Relaxed point defects in BiCuS2 (Pnma)

Each is one defect in a periodic cell, named by the atoms that it adds and removes. Nearby atoms may have rearranged, and its site needn't be the most stable one. Unless it was free, the lattice is the bulk crystal's, which may come from another functional.

One S vacancy (Bi16Cu16S31, charge +2), loosely relaxed in r2SCAN+rVV10:
63
Lattice="6.1798 -7.7811 0 6.1798 7.7811 0 0 0 14.3628" pbc="T T T"
Bi 7.708 -2.841 0.717
Bi 1.526 0.896 0.724
Bi 7.613 1.024 0.921
Bi 7.608 4.806 0.922
S 3.991 -2.907 1.403
S 10.172 0.948 1.399
S 3.972 0.952 1.409
S 3.967 4.862 1.415
Cu 4.15 -4.878 2.436
Cu 4.636 2.895 2.438
S 0.758 -0.952 2.493
Cu 4.671 -0.971 2.471
S 6.955 -0.992 2.497
Cu 10.831 -1.005 2.474
S 6.907 2.917 2.649
Cu 1.559 -1.031 4.628
S 3.843 -0.974 4.592
Cu 7.755 -0.958 4.633
S 10.034 -0.975 4.601
S 3.818 2.919 4.587
S 10.034 2.919 4.613
Cu 7.742 2.892 4.799
Cu 7.85 -4.884 5.239
S 7.019 -2.869 5.689
S 0.832 0.9 5.686
S 7.052 0.935 5.764
S 7.052 4.871 5.763
Bi 4.52 -2.908 6.295
Bi 4.52 0.964 6.292
Bi 10.696 0.959 6.298
Bi 4.522 4.862 6.297
Bi 1.653 -0.97 8.027
Bi 7.833 -0.967 8.028
Bi 7.837 2.926 8.106
Bi 7.865 -4.852 8.182
S 5.32 -4.847 8.603
S 5.315 -0.964 8.568
S 11.494 -0.954 8.57
S 5.303 2.931 8.584
Cu 4.634 -2.894 9.619
Cu 4.631 0.99 9.612
Cu 10.814 0.998 9.619
Cu 4.632 4.893 9.612
S 2.355 -2.885 9.778
S 8.534 -2.867 9.798
S 2.353 0.935 9.793
S 8.536 0.948 9.771
S 5.42 -6.814 11.776
S 5.417 -2.901 11.778
S 5.433 0.962 11.753
S 5.428 4.886 11.755
Cu 7.702 -2.901 11.937
Cu 1.525 0.988 11.935
Cu 7.71 1.008 11.883
Cu 7.703 4.866 11.889
S 8.458 -4.856 12.908
S 2.186 -0.954 13.041
S 8.366 -0.975 13.038
S 8.407 2.927 12.952
Bi 4.805 2.925 13.438
Bi 4.764 -4.856 13.489
Bi 4.793 -0.952 13.479
Bi 10.964 -0.975 13.477

One Cu vacancy (Bi16Cu15S32, charge -1), loosely relaxed in r2SCAN+rVV10:
63
Lattice="6.1798 -7.7811 0 6.1798 7.7811 0 0 0 14.3628" pbc="T T T"
Bi 7.618 -2.89 0.846
Bi 1.447 0.942 0.849
Bi 7.599 1.01 0.919
Bi 7.598 4.82 0.918
S 3.951 0.933 1.337
S 3.939 4.9 1.329
S 3.958 -2.94 1.423
S 10.135 0.98 1.428
Cu 4.631 -0.988 2.444
Cu 10.817 -0.995 2.442
Cu 4.685 -4.879 2.478
S 6.968 -4.861 2.539
S 6.917 -0.972 2.591
S 6.879 2.917 2.57
S 6.921 6.803 2.586
S 3.832 -0.962 4.591
S 10.02 -0.989 4.588
S 3.879 2.915 4.556
S 10.024 2.913 4.614
Cu 7.774 -4.887 4.688
Cu 1.546 -1 4.736
Cu 7.736 -0.994 4.737
Cu 7.736 2.896 4.669
S 7.042 -2.939 5.766
S 0.863 0.973 5.763
S 7.046 0.967 5.777
S 7.042 4.84 5.776
Bi 4.511 -2.908 6.303
Bi 4.5 1.008 6.28
Bi 10.691 0.952 6.303
Bi 4.493 4.82 6.283
Bi 7.849 -4.859 8.049
Bi 1.66 -0.973 8.07
Bi 7.842 -0.962 8.069
Bi 7.838 2.919 8.051
S 5.314 -4.848 8.564
S 11.501 -0.97 8.617
S 5.322 -0.945 8.614
S 5.314 2.933 8.608
Cu 4.628 -2.894 9.625
Cu 10.819 1 9.63
Cu 4.627 1.004 9.689
Cu 4.625 4.883 9.689
S 2.34 -2.925 9.758
S 8.521 -2.922 9.754
S 2.343 0.983 9.755
S 8.531 0.983 9.756
S 5.439 -6.803 11.773
S 5.437 -2.92 11.766
S 5.432 1.005 11.84
S 5.421 4.837 11.843
Cu 7.72 -2.897 11.904
Cu 1.543 1.003 11.904
Cu 7.724 1.008 11.906
Cu 7.71 4.869 11.908
S 2.212 -0.97 12.917
S 8.396 -0.951 12.925
S 8.411 -4.848 12.966
S 8.417 2.931 12.96
Bi 4.77 -4.858 13.448
Bi 10.896 -0.992 13.521
Bi 4.719 -0.94 13.522
Bi 4.736 2.923 13.622

One Bi vacancy (Bi15Cu16S32, charge -3), loosely relaxed in r2SCAN+rVV10:
63
Lattice="6.1798 -7.7811 0 6.1798 7.7811 0 0 0 14.3628" pbc="T T T"
Bi 7.566 0.966 0.925
Bi 7.543 -3.153 0.973
Bi 7.548 5.086 0.972
S 4.058 0.966 1.223
S 3.936 -2.883 1.419
S 10.108 0.968 1.44
S 3.935 4.8 1.422
Cu 4.701 -4.826 2.438
Cu 10.866 -1.047 2.43
Cu 4.708 -0.937 2.413
Cu 4.726 2.84 2.417
S 6.948 -5.055 2.496
S 0.757 -0.798 2.503
S 6.988 -1.035 2.597
S 7.004 2.971 2.595
S 3.848 -0.968 4.539
S 3.848 2.898 4.537
Cu 7.724 -4.889 4.615
Cu 1.545 -0.997 4.615
S 10.024 -0.973 4.589
S 10.028 2.908 4.592
Cu 7.738 -1.009 4.748
Cu 7.744 2.918 4.75
S 7.058 -2.963 5.786
S 0.898 0.959 5.783
S 7.026 0.965 5.771
S 7.058 4.888 5.793
Bi 4.512 -2.906 6.265
Bi 4.482 0.965 6.256
Bi 10.719 0.966 6.309
Bi 4.51 4.836 6.264
Bi 7.841 -0.975 8.041
Bi 7.842 2.923 8.043
Bi 7.852 -4.867 8.057
Bi 1.674 -0.965 8.059
S 5.311 -4.854 8.567
S 11.493 -0.954 8.571
S 5.305 -0.949 8.577
S 5.305 2.921 8.579
Cu 4.623 -2.893 9.639
Cu 4.626 4.889 9.643
Cu 4.606 0.997 9.674
Cu 10.79 0.999 9.663
S 2.332 -2.932 9.758
S 8.514 -2.903 9.758
S 2.313 0.973 9.795
S 8.5 0.973 9.762
S 5.431 -6.809 11.795
S 5.419 -2.934 11.778
S 5.424 0.971 11.812
S 5.42 4.877 11.785
Cu 7.712 -2.897 11.916
Cu 7.715 1.001 11.928
Cu 7.714 4.899 11.916
Cu 1.535 0.997 12.005
S 8.392 -4.829 12.937
S 8.406 -0.951 12.937
S 8.404 2.932 12.939
S 2.201 -0.972 12.951
Bi 4.748 -4.854 13.503
Bi 10.928 -0.976 13.505
Bi 4.68 -0.913 13.592
Bi 4.686 2.857 13.593

One interstitial S atom (Bi16Cu16S33, charge -2), relaxed in r2SCAN+rVV10:
65
Lattice="6.1798 -7.7811 0 6.1798 7.7811 0 0 0 14.3628" pbc="T T T"
Bi 1.388 0.884 0.837
Bi 7.575 4.896 0.853
Bi 7.528 -2.998 1.028
Bi 7.533 1.003 1.03
S 3.989 -2.894 1.376
S 3.987 0.905 1.372
S 9.969 1.112 1.69
S 3.782 4.677 1.701
Cu 10.831 -1.001 2.099
Cu 4.653 -0.999 2.496
Cu 4.614 -4.751 2.567
Cu 4.62 2.745 2.559
S 6.871 -4.993 2.673
S 6.924 -0.993 2.691
S 6.872 3.004 2.681
S 6.965 6.79 2.651
S 10.138 -0.987 4.515
S 3.85 -0.988 4.612
S 3.835 -4.815 4.693
S 3.839 2.834 4.688
Cu 7.736 -4.895 4.775
Cu 1.571 -1 4.776
Cu 7.867 -1 4.774
Cu 7.735 2.897 4.784
S 7.094 -2.921 5.82
S 7.094 0.935 5.822
S 0.864 0.952 5.849
S 7.046 4.847 5.852
Bi 10.668 0.929 6.293
Bi 4.486 4.872 6.288
Bi 4.545 -2.89 6.37
Bi 4.544 0.913 6.374
Bi 7.908 -4.848 8.058
Bi 1.691 -0.978 8.068
Bi 7.895 -0.972 8.122
Bi 7.911 2.901 8.069
S 5.356 -4.792 8.482
S 5.352 2.825 8.486
S 11.508 -0.988 8.63
S 5.392 -0.983 8.715
Cu 10.837 1.089 9.517
Cu 4.626 4.732 9.509
Cu 4.672 -2.944 9.699
Cu 4.661 0.987 9.698
S 2.399 -2.919 9.77
S 8.535 -2.927 9.842
S 2.389 0.966 9.761
S 8.558 0.969 9.843
S 5.634 -6.439 11.578
S 5.633 4.472 11.565
S 5.364 -3.02 11.868
Cu 1.656 1.002 11.934
S 5.365 1.058 11.863
Cu 7.827 4.865 11.943
Cu 7.641 -2.95 11.959
Bi 10.502 -0.983 12.039
Cu 7.646 0.986 11.958
S 8.446 -4.826 13.014
S 2.322 -0.967 12.96
S 8.437 2.872 12.999
S 8.058 -0.986 13.204
Bi 4.866 -0.973 13.498
Bi 4.755 -4.986 13.622
Bi 4.767 3.033 13.624
S 5.528 6.778 14.23

One interstitial S atom (Bi16Cu16S33, charge -1, atomic moments summing to 0.8 μB), loosely relaxed in r2SCAN+rVV10:
65
Lattice="6.1798 -7.7811 0 6.1798 7.7811 0 0 0 14.3628" pbc="T T T"
Bi 1.413 0.897 0.859
Bi 7.597 4.889 0.863
Bi 7.516 -2.994 1.027
Bi 7.515 1.006 1.029
S 4.011 -2.921 1.406
S 4.009 0.93 1.401
S 9.97 1.119 1.628
S 3.794 4.678 1.644
Cu 10.826 -0.996 2.095
Cu 4.652 -1.002 2.485
Cu 4.611 -4.797 2.59
Cu 4.617 2.787 2.585
S 6.879 -4.98 2.688
S 0.807 -0.993 2.672
S 6.917 -0.993 2.684
S 6.882 3.003 2.693
S 10.126 -0.992 4.456
S 3.863 -0.984 4.616
S 3.837 -4.812 4.715
S 3.841 2.834 4.71
Cu 7.742 -4.889 4.791
Cu 1.593 -1.001 4.792
Cu 7.86 -1.002 4.757
Cu 7.739 2.89 4.797
S 7.106 -2.914 5.823
S 7.106 0.929 5.824
S 0.884 0.956 5.85
S 7.064 4.847 5.85
Bi 10.7 0.926 6.259
Bi 4.517 4.869 6.255
Bi 4.563 -2.88 6.365
Bi 4.563 0.901 6.368
Bi 7.883 -4.864 8.065
Bi 1.684 -0.981 8.085
Bi 7.905 -0.976 8.133
Bi 7.884 2.908 8.07
S 5.339 -4.802 8.478
S 5.337 2.834 8.468
S 11.498 -0.989 8.619
S 5.395 -0.979 8.704
Cu 10.844 1.081 9.527
Cu 4.645 4.74 9.515
Cu 4.664 -2.931 9.682
Cu 4.66 0.987 9.681
S 2.391 -2.925 9.767
S 8.544 -2.944 9.837
S 2.388 0.962 9.759
S 8.558 0.978 9.847
S 5.629 -6.497 11.603
S 5.626 4.524 11.59
S 5.361 -3.014 11.849
S 5.362 1.05 11.846
Cu 1.66 1.001 11.93
Cu 7.83 4.863 11.936
Cu 7.642 -2.948 11.953
Cu 7.644 0.997 11.961
Bi 10.432 -0.988 12.079
S 8.44 -4.829 13.01
S 2.309 -0.969 12.964
S 8.434 2.878 12.998
S 8.003 -0.987 13.223
Bi 4.84 -0.975 13.478
Bi 4.761 -4.976 13.59
Bi 4.768 3.021 13.591
S 5.488 6.782 14.297

One interstitial Cu atom (Bi16Cu17S32, charge +1), loosely relaxed in r2SCAN+rVV10:
65
Lattice="6.1798 -7.7811 0 6.1798 7.7811 0 0 0 14.3628" pbc="T T T"
Bi 7.655 4.845 0.706
Bi 7.656 0.867 0.767
Bi 1.482 1.048 0.777
Bi 7.559 -2.935 0.917
S 3.953 -2.929 1.378
S 10.145 0.936 1.4
S 3.967 0.988 1.406
S 3.926 4.858 1.39
Cu 4.636 -4.891 2.426
Cu 4.636 -0.992 2.428
Cu 10.834 -1.044 2.501
S 0.75 -0.939 2.502
S 6.928 2.86 2.502
Cu 4.65 2.968 2.498
S 6.915 -4.886 2.577
S 6.917 -0.973 2.572
Cu 6.658 4.847 3.525
S 3.825 -0.97 4.577
S 9.992 -0.987 4.614
S 3.81 2.931 4.613
S 10.005 2.912 4.576
Cu 7.71 -4.877 4.729
Cu 7.712 -0.998 4.724
Cu 1.556 -0.915 4.691
Cu 7.741 2.816 4.69
S 6.994 -2.927 5.759
S 7.002 0.945 5.771
S 0.825 0.976 5.774
S 6.967 4.856 5.767
Bi 4.46 -2.925 6.286
Bi 4.48 0.965 6.297
Bi 10.658 0.974 6.299
Bi 4.42 4.86 6.358
Bi 7.8 -4.844 8.059
Bi 7.802 -0.976 8.056
Bi 1.639 -0.938 8.079
Bi 7.815 2.896 8.079
S 5.285 -4.859 8.576
S 5.284 -0.961 8.576
S 11.468 -0.969 8.58
S 5.287 2.93 8.582
Cu 4.62 -2.899 9.608
Cu 4.626 0.991 9.633
Cu 10.807 0.99 9.628
Cu 4.617 4.882 9.648
S 2.338 -2.916 9.743
S 8.514 -2.915 9.762
S 2.343 0.989 9.751
S 8.522 0.968 9.754
S 5.432 -6.819 11.773
S 5.435 -2.918 11.759
S 5.422 0.977 11.778
S 5.415 4.858 11.783
Cu 7.713 -2.901 11.903
Cu 1.532 0.995 11.887
Cu 7.701 0.992 11.887
Cu 7.695 4.887 11.868
S 2.232 -0.97 12.934
S 8.409 -0.956 12.944
S 8.414 2.936 12.924
S 8.408 -4.866 12.955
Bi 4.77 -4.857 13.457
Bi 4.768 -0.982 13.463
Bi 10.948 -0.971 13.488
Bi 4.765 2.912 13.492

One interstitial Bi atom (Bi17Cu16S32, charge +3), relaxed in r2SCAN+rVV10:
65
Lattice="6.1798 -7.7811 0 6.1798 7.7811 0 0 0 14.3628" pbc="T T T"
Bi 1.471 0.957 0.913
Bi 7.657 4.841 0.916
Bi 7.551 -2.969 0.998
Bi 7.552 0.996 1.003
S 4.004 -2.933 1.443
S 3.999 0.955 1.438
S 10.11 0.985 1.584
S 3.933 4.825 1.572
Cu 4.713 -4.817 2.529
Cu 4.666 -0.997 2.485
Cu 4.707 2.828 2.526
Cu 10.834 -0.998 2.646
S 6.952 6.793 2.647
S 6.972 -4.913 2.674
S 6.941 -0.985 2.659
S 6.969 2.94 2.676
S 3.84 -0.987 4.601
S 3.868 2.91 4.631
S 10.051 2.897 4.636
S 10.035 -0.986 4.739
Cu 7.773 -4.901 4.795
Cu 1.576 -0.992 4.778
Cu 7.753 -0.993 4.775
Cu 7.778 2.922 4.796
S 7.056 -2.929 5.802
S 0.892 0.956 5.85
S 7.058 0.96 5.798
S 7.068 4.856 5.844
Bi 4.51 -2.913 6.303
Bi 4.512 0.94 6.297
Bi 10.711 1.001 6.378
Bi 4.53 4.802 6.375
Bi 7.79 -0.985 7.903
Bi 7.889 -4.968 7.995
Bi 7.893 3.01 7.992
Bi 1.772 -0.984 8.162
S 5.391 2.797 8.548
S 5.382 -4.772 8.555
S 5.329 -0.99 8.599
S 5.388 6.781 8.607
Cu 4.647 -2.895 9.692
Cu 4.665 0.93 9.683
S 8.522 1.019 9.742
Cu 10.902 1.239 9.695
Cu 4.746 4.581 9.681
S 8.533 -2.994 9.752
S 2.376 -2.942 9.814
S 2.391 0.976 9.808
Bi 9.978 -0.981 10.996
S 5.47 -2.925 11.814
S 5.457 0.954 11.809
S 5.521 -6.801 11.907
Cu 1.62 0.958 11.946
Cu 7.714 1.021 11.935
S 5.526 4.836 11.912
Cu 7.736 -2.985 11.959
Cu 7.808 4.868 11.962
S 8.443 -4.887 13.027
S 2.287 -0.98 13.017
S 8.441 2.904 13.018
S 8.379 -0.988 13.238
Bi 4.781 -4.811 13.524
Bi 4.807 -0.983 13.515
Bi 4.785 2.849 13.525
Bi 10.933 -0.979 14.22

S in place of one Cu atom (Bi16Cu15S33, charge +1), loosely relaxed in r2SCAN+rVV10:
64
Lattice="6.1798 -7.7811 0 6.1798 7.7811 0 0 0 14.3628" pbc="T T T"
Bi 7.44 -2.884 0.745
Bi 1.344 0.968 0.823
Bi 7.62 4.942 0.759
Bi 7.524 0.919 0.868
S 9.933 -2.664 1.136
S 3.859 0.853 1.28
S 3.907 -2.918 1.409
S 10.032 1.004 1.395
Cu 4.634 -4.884 2.415
Cu 10.754 -0.92 2.435
S 6.913 -4.839 2.524
Cu 4.601 -0.989 2.472
S 6.868 6.804 2.542
S 6.885 -1.002 2.566
S 7.149 2.861 2.83
S 5.154 3.424 2.913
S 3.909 -4.904 4.585
Cu 7.85 -4.913 4.574
S 3.863 -1.027 4.627
S 10.068 -1.017 4.606
S 4.004 2.848 4.635
Cu 1.574 -1.017 4.67
Cu 7.785 -1.025 4.677
Cu 7.861 2.887 5.011
S 7.166 -2.98 5.738
S 0.988 0.974 5.72
S 7.09 0.878 5.819
S 7.061 4.885 5.817
Bi 4.621 -3.009 6.262
Bi 10.807 0.943 6.252
Bi 4.596 0.782 6.446
Bi 4.559 4.885 6.42
Bi 7.89 -4.885 8.076
Bi 1.7 -1.009 8.054
Bi 7.896 -0.976 8.057
Bi 7.885 2.909 8.113
S 5.344 -4.86 8.544
S 5.342 -0.951 8.582
S 11.516 -0.988 8.581
S 5.342 2.923 8.612
Cu 4.62 -2.926 9.589
Cu 10.795 1 9.572
Cu 4.622 1.002 9.68
Cu 4.628 4.865 9.687
S 2.346 -2.92 9.78
S 8.525 -2.934 9.763
S 2.349 0.93 9.762
S 8.519 0.949 9.782
S 5.4 -6.776 11.701
S 5.395 -2.893 11.724
S 5.352 4.852 11.847
Cu 7.667 -2.914 11.88
Cu 1.487 0.992 11.868
S 5.321 1.034 11.852
Cu 7.599 1.007 11.887
Cu 7.636 4.827 11.885
S 8.344 -4.867 12.936
S 2.113 -1.024 12.94
S 8.289 -0.923 12.892
S 8.354 2.905 12.925
Bi 4.729 -4.843 13.375
Bi 10.822 -0.917 13.448
Bi 4.669 -0.937 13.511
Bi 4.652 2.956 13.632

S in place of one Bi atom (Bi15Cu16S33, charge +1), loosely relaxed in r2SCAN+rVV10:
64
Lattice="6.1798 -7.7811 0 6.1798 7.7811 0 0 0 14.3628" pbc="T T T"
Bi 7.713 -2.884 0.695
Bi 7.702 4.929 0.785
Bi 7.54 1.015 0.902
S 10.094 0.956 1.345
S 4.016 -2.931 1.442
S 1.593 1.048 1.427
S 3.987 4.873 1.442
S 3.69 0.999 1.611
Cu 4.711 -4.975 2.419
Cu 10.877 -0.922 2.44
S 7.015 -5.094 2.527
Cu 4.629 -0.961 2.517
S 6.91 -0.989 2.52
Cu 4.621 2.898 2.519
S 0.759 -0.873 2.574
S 6.901 2.973 2.552
S 10.039 2.903 4.549
S 3.824 -0.983 4.64
S 10.023 -0.972 4.573
Cu 7.726 -4.938 4.686
Cu 1.525 -0.979 4.661
Cu 7.727 -0.998 4.671
S 3.833 2.942 4.654
Cu 7.743 2.889 4.684
S 7.033 -2.957 5.684
S 7.044 0.954 5.731
S 7.055 4.856 5.739
S 0.854 0.949 5.798
Bi 4.532 -2.957 6.283
Bi 4.533 0.968 6.311
Bi 10.675 0.97 6.263
Bi 4.54 4.893 6.315
Bi 7.844 -0.969 8.036
Bi 7.845 -4.88 8.075
Bi 1.675 -0.963 8.083
Bi 7.845 2.915 8.055
S 5.319 -4.841 8.598
S 5.31 -0.974 8.552
S 11.507 -0.968 8.599
S 5.311 2.94 8.571
Cu 4.628 -2.892 9.639
Cu 4.613 0.991 9.596
Cu 10.799 0.994 9.585
Cu 4.626 4.891 9.645
S 8.522 -2.907 9.736
S 2.343 -2.933 9.763
S 2.331 0.975 9.814
S 8.517 0.954 9.76
S 5.444 0.973 11.73
S 11.586 0.967 11.748
S 5.426 -2.889 11.788
S 5.428 4.85 11.792
Cu 7.713 -2.892 11.865
Cu 7.721 0.988 11.912
Cu 7.714 4.884 11.902
Cu 1.497 0.981 11.976
S 8.372 -4.836 12.939
S 2.194 -0.973 12.976
S 8.416 -0.991 12.992
S 8.424 2.935 12.965
Bi 4.716 -0.956 13.437
Bi 4.717 2.914 13.434
Bi 4.799 -4.892 13.486
Bi 10.989 -0.94 13.495

Cu in place of one S atom (Bi16Cu17S31, charge +1), relaxed in r2SCAN+rVV10:
64
Lattice="6.1798 -7.7811 0 6.1798 7.7811 0 0 0 14.3628" pbc="T T T"
Bi 7.655 0.887 0.81
Bi 7.655 4.93 0.815
Bi 7.483 -3.117 1.017
Bi 1.301 1.152 1.016
S 4.017 -2.88 1.394
S 10.196 0.909 1.392
S 3.878 0.987 1.458
S 3.886 4.832 1.454
Cu 4.187 -4.885 2.388
Cu 4.906 2.9 2.368
Cu 10.833 -1.069 2.502
S 6.932 -0.991 2.547
Cu 4.655 -0.914 2.497
S 7.089 2.913 2.513
S 6.93 6.815 2.549
Cu 2.489 2.911 2.661
S 3.829 -0.988 4.622
S 10 -0.959 4.621
S 3.833 2.92 4.569
S 10.038 2.915 4.574
Cu 1.549 -1.035 4.674
Cu 7.715 -0.938 4.678
Cu 7.737 2.898 4.703
Cu 7.799 -4.879 5.073
S 7.017 -2.883 5.693
S 0.833 0.919 5.69
S 7.04 0.973 5.765
S 7.041 4.85 5.757
Bi 4.51 -2.939 6.293
Bi 4.519 0.935 6.316
Bi 10.687 0.984 6.295
Bi 4.521 4.895 6.315
Bi 7.841 -0.969 8.049
Bi 7.836 2.925 8.048
Bi 1.662 -0.968 8.051
Bi 7.865 -4.855 8.161
S 5.303 -0.954 8.544
S 11.481 -0.97 8.545
S 5.328 -4.853 8.596
S 5.302 2.929 8.558
Cu 4.632 -2.886 9.615
Cu 4.628 1.002 9.611
Cu 10.806 0.982 9.615
Cu 4.619 4.876 9.606
S 2.348 -2.911 9.741
S 8.523 0.972 9.736
S 8.519 -2.886 9.807
S 2.346 0.951 9.806
S 5.43 0.978 11.749
S 5.431 4.862 11.742
S 5.434 -6.826 11.76
S 5.424 -2.894 11.765
Cu 7.716 0.977 11.867
Cu 7.714 4.891 11.873
Cu 7.687 -2.931 11.956
Cu 1.519 1.017 11.959
S 8.399 -0.953 12.943
S 8.386 2.924 12.925
S 8.405 -4.854 13
S 2.217 -0.979 12.954
Bi 4.731 -4.86 13.431
Bi 4.782 2.924 13.441
Bi 4.74 -0.952 13.466
Bi 10.922 -0.986 13.461

Cu in place of one S atom (Bi16Cu17S31, charge -1), relaxed in r2SCAN+rVV10:
64
Lattice="6.1798 -7.7811 0 6.1798 7.7811 0 0 0 14.3628" pbc="T T T"
Bi 7.582 0.895 0.825
Bi 7.575 4.921 0.826
Bi 7.463 -3.19 0.984
Bi 1.276 1.201 0.966
S 4.024 4.826 1.349
S 3.998 -2.883 1.372
S 10.172 0.918 1.37
S 4.001 0.991 1.369
Cu 4.278 -4.881 2.346
Cu 4.932 2.898 2.402
Cu 10.853 -1.057 2.455
Cu 4.683 -0.924 2.457
S 6.942 -1.044 2.553
S 0.753 -0.902 2.561
Cu 2.508 2.893 2.631
S 7.142 2.91 2.583
S 3.817 2.921 4.531
S 3.958 -4.863 4.554
S 3.842 -0.983 4.578
S 10.013 -0.965 4.576
Cu 1.556 -1.037 4.684
Cu 7.723 -0.933 4.683
Cu 7.853 2.901 4.752
Cu 7.788 -4.879 5.061
S 7.041 -2.88 5.731
S 0.855 0.92 5.731
S 7.066 0.976 5.787
S 7.064 4.848 5.781
Bi 4.507 -2.925 6.286
Bi 4.514 0.935 6.293
Bi 10.682 0.968 6.283
Bi 4.512 4.894 6.295
Bi 1.666 -0.977 8.072
Bi 7.845 -0.952 8.073
Bi 7.851 2.924 8.062
Bi 7.862 -4.853 8.153
S 5.298 -4.86 8.544
S 5.278 -0.962 8.517
S 11.458 -0.973 8.517
S 5.288 2.929 8.526
Cu 4.619 -2.898 9.615
Cu 4.603 1.002 9.587
Cu 10.797 0.98 9.617
Cu 4.597 4.873 9.594
S 2.337 -2.923 9.775
S 8.502 -2.889 9.821
S 2.328 0.957 9.819
S 8.514 0.984 9.783
S 5.39 0.959 11.733
S 5.402 4.881 11.733
S 5.412 -6.793 11.758
S 5.409 -2.925 11.756
Cu 7.675 0.955 11.91
Cu 7.691 4.915 11.905
Cu 7.676 -2.905 11.967
Cu 1.502 1.003 11.968
S 8.33 -4.85 13.042
S 2.22 -0.974 12.958
S 8.399 -0.953 12.958
S 8.246 2.925 13.038
Bi 4.762 -0.968 13.447
Bi 10.945 -0.972 13.447
Bi 4.724 -4.852 13.547
Bi 4.78 2.928 13.507

Cu in place of one Bi atom (Bi15Cu17S32, charge -2), loosely relaxed in r2SCAN+rVV10:
64
Lattice="6.1798 -7.7811 0 6.1798 7.7811 0 0 0 14.3628" pbc="T T T"
Bi 7.583 -3.083 0.906
Bi 7.561 0.968 0.898
Bi 7.589 5.025 0.907
S 3.974 0.967 1.328
S 3.953 -2.904 1.435
S 10.099 0.956 1.424
S 3.95 4.821 1.431
Cu 1.865 0.971 1.96
Cu 4.637 -4.889 2.446
Cu 4.718 -0.953 2.422
Cu 10.817 -1.002 2.444
Cu 4.735 2.861 2.422
S 6.912 -4.982 2.519
S 0.733 -0.863 2.522
S 6.991 -1.027 2.582
S 7.008 2.969 2.582
S 3.853 -0.981 4.563
S 10.016 -0.97 4.605
S 3.858 2.914 4.56
S 10.022 2.906 4.606
Cu 7.737 -4.892 4.65
Cu 1.553 -0.992 4.653
Cu 7.727 -1.003 4.744
Cu 7.736 2.899 4.746
S 7.051 -2.955 5.782
S 0.892 0.961 5.786
S 7.017 0.96 5.775
S 7.052 4.873 5.782
Bi 4.512 -2.914 6.299
Bi 4.479 0.965 6.282
Bi 10.712 0.967 6.32
Bi 4.511 4.845 6.298
Bi 7.859 -4.865 8.079
Bi 1.679 -0.965 8.08
Bi 7.844 -0.967 8.059
Bi 7.844 2.917 8.056
S 5.323 -4.841 8.598
S 5.31 -0.955 8.592
S 11.503 -0.966 8.599
S 5.31 2.931 8.593
Cu 10.803 0.999 9.648
Cu 4.617 -2.889 9.669
Cu 4.614 0.999 9.672
Cu 4.618 4.885 9.671
S 8.509 -2.9 9.768
S 2.325 0.975 9.799
S 8.513 0.976 9.766
S 8.508 4.846 9.768
S 5.429 -6.806 11.792
S 5.422 -2.912 11.81
S 5.431 0.975 11.813
S 5.423 4.861 11.812
Cu 7.715 -2.894 11.923
Cu 7.718 1.001 11.927
Cu 7.715 4.898 11.924
Cu 1.526 0.997 11.988
S 8.42 -0.951 12.947
S 8.418 2.933 12.948
S 8.382 -4.835 12.95
S 2.193 -0.965 12.966
Bi 4.766 -4.869 13.506
Bi 10.948 -0.958 13.506
Bi 4.684 -0.924 13.554
Bi 4.69 2.876 13.555

Cu in place of one Bi atom (Bi15Cu17S32, charge -1, atomic moments summing to 0.9 μB), loosely relaxed in r2SCAN+rVV10:
64
Lattice="6.1798 -7.7811 0 6.1798 7.7811 0 0 0 14.3628" pbc="T T T"
Bi 7.598 -3.064 0.889
Bi 7.574 0.97 0.898
Bi 7.6 5.008 0.887
S 3.937 0.953 1.346
S 3.96 -2.897 1.449
S 10.105 0.956 1.429
S 3.963 4.809 1.453
Cu 1.822 0.976 1.962
Cu 10.82 -1.001 2.45
Cu 4.704 -0.934 2.444
Cu 4.71 2.823 2.445
S 6.908 -4.961 2.527
Cu 4.629 -4.886 2.454
S 0.742 -0.883 2.524
S 6.973 -1.021 2.571
S 6.977 2.962 2.571
S 3.856 -0.98 4.583
S 10.026 -0.973 4.606
S 3.859 2.919 4.583
S 10.026 2.91 4.611
Cu 7.741 -4.886 4.653
Cu 1.558 -0.999 4.653
Cu 7.737 -1.002 4.718
Cu 7.739 2.903 4.721
S 7.059 -2.947 5.77
S 0.889 0.96 5.769
S 7.033 0.962 5.755
S 7.058 4.869 5.772
Bi 4.53 -2.917 6.302
Bi 4.505 0.966 6.284
Bi 10.718 0.966 6.312
Bi 4.528 4.855 6.302
Bi 7.855 -4.866 8.078
Bi 1.678 -0.963 8.08
Bi 7.839 -0.966 8.054
Bi 7.841 2.916 8.054
S 5.322 -4.838 8.604
S 5.308 -0.958 8.597
S 11.504 -0.969 8.608
S 5.309 2.932 8.598
Cu 10.806 0.999 9.643
Cu 4.616 -2.888 9.675
Cu 4.615 0.998 9.672
Cu 4.619 4.884 9.678
S 2.331 -2.932 9.769
S 8.513 -2.901 9.768
S 2.329 0.975 9.804
S 8.518 0.974 9.767
S 5.424 -6.808 11.788
S 5.429 -2.912 11.812
S 5.437 0.979 11.807
S 5.431 4.857 11.814
Cu 7.718 -2.89 11.912
Cu 7.723 1.003 11.921
Cu 7.72 4.898 11.915
Cu 1.517 0.995 11.986
S 8.371 -4.834 12.949
S 2.186 -0.965 12.97
S 8.409 -0.951 12.958
S 8.409 2.935 12.96
Bi 4.762 -4.87 13.507
Bi 10.943 -0.957 13.507
Bi 4.684 -0.937 13.533
Bi 4.684 2.89 13.537
